Relaxed structures from a DFT study of CH3CHCH2 adsorbed on Co/Si-terminated CoSi2(110)

They can include metastable forms and reference structures, such as a clean host or a free molecule. Learned potentials proposed many of the starting structures, and made any amorphous part.

A slab (C3Co30H6Si60), relaxed in rev-vdW-DF2 with the first 54 atoms held:
99
Lattice="11.3475 0 0 -3.7825 10.6985 0 0 0 25" pbc="T T F"
Co 0 0 6
Si 6.935 0.446 6
Si 9.456 1.337 6
Co 5.043 1.783 6
Si 0.63 2.229 6
Si 3.152 3.12 6
Co -1.261 3.566 6
Si 5.674 4.012 6
Si 8.195 4.904 6
Co 3.783 5.349 6
Si -0.63 5.795 6
Si 1.891 6.687 6
Co -2.522 7.132 6
Si 4.413 7.578 6
Si 6.935 8.47 6
Co 2.522 8.915 6
Si -1.891 9.361 6
Si 0.63 10.253 6
Si 1.261 0.446 7.891
Co 8.195 0.892 7.891
Si 3.783 1.337 7.891
Si 6.304 2.229 7.891
Co 1.891 2.675 7.891
Si 8.826 3.12 7.891
Si 0 4.012 7.891
Co 6.935 4.458 7.891
Si 2.522 4.904 7.891
Si 5.043 5.795 7.891
Co 0.63 6.241 7.891
Si 7.565 6.687 7.891
Si -1.261 7.578 7.891
Co 5.674 8.024 7.891
Si 1.261 8.47 7.891
Si 3.782 9.361 7.891
Co -0.63 9.807 7.891
Si 6.304 10.253 7.891
Co 0 0 9.783
Si 6.935 0.446 9.783
Si 9.456 1.337 9.783
Co 5.043 1.783 9.783
Si 0.63 2.229 9.783
Si 3.152 3.12 9.783
Co -1.261 3.566 9.783
Si 5.674 4.012 9.783
Si 8.195 4.904 9.783
Co 3.783 5.349 9.783
Si -0.63 5.795 9.783
Si 1.891 6.687 9.783
Co -2.522 7.132 9.783
Si 4.413 7.578 9.783
Si 6.935 8.47 9.783
Co 2.522 8.915 9.783
Si -1.891 9.361 9.783
Si 0.63 10.253 9.783
Co 8.243 0.915 11.614
Co 6.887 4.433 11.614
Co 0.668 6.279 11.596
Co -0.67 9.769 11.597
Si 6.293 10.248 11.648
Si 1.253 0.449 11.708
Si 3.767 1.285 11.71
Si 6.318 2.195 11.68
Si 8.81 3.152 11.679
Si 0.015 4.065 11.711
Si 2.528 4.902 11.706
Si 5.053 5.8 11.651
Si 7.565 6.642 11.686
Si -1.266 7.531 11.702
Co 5.674 8.024 11.684
Si 1.264 8.517 11.701
Si 3.781 9.405 11.687
Co 1.892 2.676 11.773
Co 5.167 1.522 13.525
Co 9.958 3.823 13.525
Co 3.844 5.436 13.477
Si 1.924 6.809 13.536
Si 4.303 7.702 13.548
Si -1.929 9.238 13.534
Co 7.496 10.611 13.477
Si 9.47 1.468 13.591
Si 0.454 2.274 13.569
Si 3.322 3.067 13.583
Si 5.653 3.881 13.584
Si -0.367 5.893 13.621
Co 8.879 6.883 13.57
Si 7.04 8.341 13.553
Co 2.465 9.161 13.571
Si 0.363 10.151 13.624
Si 7.232 0.545 13.657
Si 7.893 4.8 13.662
C 1.255 2.25 15.313
C 2.52 3.111 15.349
H 1.517 1.193 15.515
H 2.212 4.171 15.454
H 0.515 2.555 16.072
H 3.831 1.705 16.377
C 3.478 2.744 16.483
H 4.362 3.4 16.5
H 2.97 2.831 17.457

A slab (C3Co30H6Si60), relaxed in rev-vdW-DF2 with the first 54 atoms held:
99
Lattice="11.3475 0 0 -3.7825 10.6985 0 0 0 25" pbc="T T F"
Co 0 0 6
Si 6.935 0.446 6
Si 9.456 1.337 6
Co 5.043 1.783 6
Si 0.63 2.229 6
Si 3.152 3.12 6
Co -1.261 3.566 6
Si 5.674 4.012 6
Si 8.195 4.904 6
Co 3.783 5.349 6
Si -0.63 5.795 6
Si 1.891 6.687 6
Co -2.522 7.132 6
Si 4.413 7.578 6
Si 6.935 8.47 6
Co 2.522 8.915 6
Si -1.891 9.361 6
Si 0.63 10.253 6
Si 1.261 0.446 7.891
Co 8.195 0.892 7.891
Si 3.783 1.337 7.891
Si 6.304 2.229 7.891
Co 1.891 2.675 7.891
Si 8.826 3.12 7.891
Si 0 4.012 7.891
Co 6.935 4.458 7.891
Si 2.522 4.904 7.891
Si 5.043 5.795 7.891
Co 0.63 6.241 7.891
Si 7.565 6.687 7.891
Si -1.261 7.578 7.891
Co 5.674 8.024 7.891
Si 1.261 8.47 7.891
Si 3.782 9.361 7.891
Co -0.63 9.807 7.891
Si 6.304 10.253 7.891
Co 0 0 9.783
Si 6.935 0.446 9.783
Si 9.456 1.337 9.783
Co 5.043 1.783 9.783
Si 0.63 2.229 9.783
Si 3.152 3.12 9.783
Co -1.261 3.566 9.783
Si 5.674 4.012 9.783
Si 8.195 4.904 9.783
Co 3.783 5.349 9.783
Si -0.63 5.795 9.783
Si 1.891 6.687 9.783
Co -2.522 7.132 9.783
Si 4.413 7.578 9.783
Si 6.935 8.47 9.783
Co 2.522 8.915 9.783
Si -1.891 9.361 9.783
Si 0.63 10.253 9.783
Si 1.272 0.451 11.649
Co 8.235 0.93 11.597
Co 6.897 4.419 11.596
Co 0.679 6.265 11.614
Co -0.678 9.784 11.614
Si 3.784 1.294 11.687
Si 6.301 2.182 11.701
Co 1.892 2.675 11.683
Si 8.832 3.167 11.702
Si 0 4.057 11.686
Si 2.512 4.899 11.65
Si 5.037 5.797 11.706
Si 7.55 6.633 11.71
Si -1.245 7.546 11.679
Si 1.247 8.504 11.68
Si 3.798 9.414 11.709
Si 6.311 10.25 11.708
Co 5.673 8.022 11.773
Co 0.068 0.088 13.476
Si 9.493 1.461 13.534
Si 3.26 2.996 13.549
Si 5.64 3.889 13.536
Co 3.721 5.262 13.476
Co -2.393 6.875 13.524
Co 2.398 9.178 13.525
Si 7.202 0.548 13.624
Co 5.1 1.536 13.571
Si 0.526 2.357 13.552
Co -1.313 3.815 13.571
Si 7.932 4.805 13.621
Si 1.911 6.818 13.584
Si 4.242 7.632 13.582
Si 7.11 8.423 13.57
Si -1.906 9.23 13.591
Si -0.328 5.898 13.661
Si 0.332 10.154 13.657
C 5.042 7.587 15.348
C 6.307 8.448 15.313
H 5.351 6.528 15.454
H 6.046 9.505 15.514
H 7.046 8.142 16.073
H 3.726 8.99 16.374
H 3.203 7.293 16.502
C 4.084 7.953 16.481
H 4.593 7.871 17.456

A slab (C3Co30H6Si60), relaxed in rev-vdW-DF2 with the first 54 atoms held:
99
Lattice="11.3475 0 0 -3.7825 10.6985 0 0 0 25" pbc="T T F"
Co 0 0 6
Si 6.935 0.446 6
Si 9.456 1.337 6
Co 5.043 1.783 6
Si 0.63 2.229 6
Si 3.152 3.12 6
Co -1.261 3.566 6
Si 5.674 4.012 6
Si 8.195 4.904 6
Co 3.783 5.349 6
Si -0.63 5.795 6
Si 1.891 6.687 6
Co -2.522 7.132 6
Si 4.413 7.578 6
Si 6.935 8.47 6
Co 2.522 8.915 6
Si -1.891 9.361 6
Si 0.63 10.253 6
Si 1.261 0.446 7.891
Co 8.195 0.892 7.891
Si 3.783 1.337 7.891
Si 6.304 2.229 7.891
Co 1.891 2.675 7.891
Si 8.826 3.12 7.891
Si 0 4.012 7.891
Co 6.935 4.458 7.891
Si 2.522 4.904 7.891
Si 5.043 5.795 7.891
Co 0.63 6.241 7.891
Si 7.565 6.687 7.891
Si -1.261 7.578 7.891
Co 5.674 8.024 7.891
Si 1.261 8.47 7.891
Si 3.782 9.361 7.891
Co -0.63 9.807 7.891
Si 6.304 10.253 7.891
Co 0 0 9.783
Si 6.935 0.446 9.783
Si 9.456 1.337 9.783
Co 5.043 1.783 9.783
Si 0.63 2.229 9.783
Si 3.152 3.12 9.783
Co -1.261 3.566 9.783
Si 5.674 4.012 9.783
Si 8.195 4.904 9.783
Co 3.783 5.349 9.783
Si -0.63 5.795 9.783
Si 1.891 6.687 9.783
Co -2.522 7.132 9.783
Si 4.413 7.578 9.783
Si 6.935 8.47 9.783
Co 2.522 8.915 9.783
Si -1.891 9.361 9.783
Si 0.63 10.253 9.783
Co 8.176 0.902 11.643
Co 6.903 4.457 11.595
Co 0.634 6.238 11.581
Co 5.718 8.026 11.614
Si 6.274 10.256 11.63
Si 1.266 0.44 11.712
Si 3.766 1.328 11.702
Si 6.303 2.235 11.661
Co 1.881 2.693 11.689
Si 8.797 3.143 11.682
Si -0.033 4.038 11.698
Si 2.531 4.929 11.7
Si 5.037 5.817 11.686
Si 7.569 6.661 11.679
Si -1.249 7.556 11.717
Si 1.287 8.462 11.725
Si 3.831 9.352 11.652
Co -0.626 9.791 11.767
Co 11.203 0.019 13.464
Co 5.092 1.817 13.488
Si 0.455 2.257 13.468
Si 3.24 3.204 13.508
Co 8.845 6.896 13.526
Co 2.75 8.725 13.511
Si 6.947 0.346 13.564
Si 9.389 1.451 13.569
Co 9.97 3.73 13.565
Si 5.63 4.073 13.572
Si 7.927 4.796 13.639
Co 3.776 5.505 13.566
Si -0.467 5.858 13.607
Si 1.784 6.628 13.555
Si 7.014 8.39 13.598
Si -2.023 9.27 13.568
Si 0.808 10.212 13.582
Si 4.735 7.611 13.674
C 0.164 9.698 15.341
C -1.364 9.76 15.299
H 0.468 8.641 15.449
H 2.079 0.102 15.466
H -1.835 9.133 16.075
H 4.306 0.895 16.361
H 1.871 10.438 16.5
C 0.774 10.525 16.474
H 0.382 10.189 17.448

A slab (C3Co30H6Si60), relaxed in rev-vdW-DF2 with the first 54 atoms held:
99
Lattice="11.3475 0 0 -3.7825 10.6985 0 0 0 25" pbc="T T F"
Co 0 0 6
Si 6.935 0.446 6
Si 9.456 1.337 6
Co 5.043 1.783 6
Si 0.63 2.229 6
Si 3.152 3.12 6
Co -1.261 3.566 6
Si 5.674 4.012 6
Si 8.195 4.904 6
Co 3.783 5.349 6
Si -0.63 5.795 6
Si 1.891 6.687 6
Co -2.522 7.132 6
Si 4.413 7.578 6
Si 6.935 8.47 6
Co 2.522 8.915 6
Si -1.891 9.361 6
Si 0.63 10.253 6
Si 1.261 0.446 7.891
Co 8.195 0.892 7.891
Si 3.783 1.337 7.891
Si 6.304 2.229 7.891
Co 1.891 2.675 7.891
Si 8.826 3.12 7.891
Si 0 4.012 7.891
Co 6.935 4.458 7.891
Si 2.522 4.904 7.891
Si 5.043 5.795 7.891
Co 0.63 6.241 7.891
Si 7.565 6.687 7.891
Si -1.261 7.578 7.891
Co 5.674 8.024 7.891
Si 1.261 8.47 7.891
Si 3.782 9.361 7.891
Co -0.63 9.807 7.891
Si 6.304 10.253 7.891
Co 0 0 9.783
Si 6.935 0.446 9.783
Si 9.456 1.337 9.783
Co 5.043 1.783 9.783
Si 0.63 2.229 9.783
Si 3.152 3.12 9.783
Co -1.261 3.566 9.783
Si 5.674 4.012 9.783
Si 8.195 4.904 9.783
Co 3.783 5.349 9.783
Si -0.63 5.795 9.783
Si 1.891 6.687 9.783
Co -2.522 7.132 9.783
Si 4.413 7.578 9.783
Si 6.935 8.47 9.783
Co 2.522 8.915 9.783
Si -1.891 9.361 9.783
Si 0.63 10.253 9.783
Co 8.165 0.907 11.609
Co 1.907 2.672 11.618
Co 6.936 4.428 11.613
Co 5.689 8.028 11.623
Si 1.234 0.466 11.705
Si 3.814 1.371 11.739
Si 8.84 3.115 11.709
Si -0.003 3.981 11.7
Si 2.537 4.905 11.683
Si 5.054 5.787 11.681
Co 0.614 6.23 11.684
Si 7.565 6.661 11.688
Si -1.276 7.584 11.691
Si 1.267 8.453 11.662
Si 3.789 9.365 11.671
Co -0.629 9.829 11.716
Si 6.29 10.275 11.693
Si 6.249 2.217 11.778
Si 3.09 3.159 13.524
Co 3.819 5.338 13.545
Si -0.716 5.747 13.492
Si 1.972 6.709 13.487
Si 4.446 7.578 13.53
Si 6.895 8.485 13.55
Co 2.543 8.921 13.524
Si -2.004 9.334 13.494
Si 0.747 10.289 13.456
Co 11.308 0.049 13.57
Si 7.013 0.447 13.567
Si 9.349 1.298 13.577
Si 0.705 2.265 13.581
Co 10.095 3.512 13.576
Si 5.747 4.027 13.574
Si 8.141 4.853 13.586
Co 8.795 7.112 13.551
Co 5.03 1.791 13.789
C 4.332 1.016 15.649
H 3.243 1.083 15.702
C 5.13 2.164 15.873
H 4.742 0.052 15.976
H 4.591 3.104 16.031
H 7.151 2.874 16.266
H 6.95 1.111 16.411
C 6.458 2.08 16.58
H 6.295 2.191 17.667

A slab (C3Co30H6Si60), relaxed in rev-vdW-DF2 with the first 54 atoms held:
99
Lattice="11.3475 0 0 -3.7825 10.6985 0 0 0 25" pbc="T T F"
Co 0 0 6
Si 6.935 0.446 6
Si 9.456 1.337 6
Co 5.043 1.783 6
Si 0.63 2.229 6
Si 3.152 3.12 6
Co -1.261 3.566 6
Si 5.674 4.012 6
Si 8.195 4.904 6
Co 3.783 5.349 6
Si -0.63 5.795 6
Si 1.891 6.687 6
Co -2.522 7.132 6
Si 4.413 7.578 6
Si 6.935 8.47 6
Co 2.522 8.915 6
Si -1.891 9.361 6
Si 0.63 10.253 6
Si 1.261 0.446 7.891
Co 8.195 0.892 7.891
Si 3.783 1.337 7.891
Si 6.304 2.229 7.891
Co 1.891 2.675 7.891
Si 8.826 3.12 7.891
Si 0 4.012 7.891
Co 6.935 4.458 7.891
Si 2.522 4.904 7.891
Si 5.043 5.795 7.891
Co 0.63 6.241 7.891
Si 7.565 6.687 7.891
Si -1.261 7.578 7.891
Co 5.674 8.024 7.891
Si 1.261 8.47 7.891
Si 3.782 9.361 7.891
Co -0.63 9.807 7.891
Si 6.304 10.253 7.891
Co 0 0 9.783
Si 6.935 0.446 9.783
Si 9.456 1.337 9.783
Co 5.043 1.783 9.783
Si 0.63 2.229 9.783
Si 3.152 3.12 9.783
Co -1.261 3.566 9.783
Si 5.674 4.012 9.783
Si 8.195 4.904 9.783
Co 3.783 5.349 9.783
Si -0.63 5.795 9.783
Si 1.891 6.687 9.783
Co -2.522 7.132 9.783
Si 4.413 7.578 9.783
Si 6.935 8.47 9.783
Co 2.522 8.915 9.783
Si -1.891 9.361 9.783
Si 0.63 10.253 9.783
Co 1.909 2.662 11.612
Co 6.929 4.443 11.63
Co 0.623 6.234 11.617
Co -0.623 9.83 11.615
Si 1.258 0.446 11.701
Co 8.175 0.905 11.71
Si 6.253 2.235 11.744
Si 8.838 3.144 11.703
Si 0.007 3.999 11.697
Si 2.526 4.898 11.684
Si 5.034 5.79 11.681
Si 7.587 6.668 11.696
Si -1.263 7.592 11.689
Co 5.687 8.023 11.681
Si 1.252 8.463 11.673
Si 3.781 9.344 11.666
Si 6.312 10.261 11.691
Si 3.826 1.357 11.774
Si 6.821 0.402 13.457
Si 9.549 1.367 13.489
Si 5.694 4.081 13.521
Co 3.771 5.326 13.548
Si -0.573 5.817 13.544
Si 1.859 6.659 13.542
Si 4.338 7.554 13.492
Si 7.008 8.495 13.494
Co 2.495 8.906 13.53
Co 0.027 0.012 13.565
Si 0.701 2.275 13.585
Si 3.09 3.095 13.569
Co -1.247 3.587 13.57
Si 8.173 4.895 13.567
Co -2.497 7.122 13.558
Si -1.831 9.367 13.574
Si 0.562 10.197 13.56
Co 5.038 1.793 13.793
C 6.015 1.637 15.683
H 6.822 2.371 15.748
C 4.672 2.032 15.879
H 6.294 0.626 16.003
H 4.499 3.104 16.029
H 2.643 1.314 16.215
H 3.904 0.072 16.402
C 3.672 1.136 16.56
H 3.697 1.33 17.647
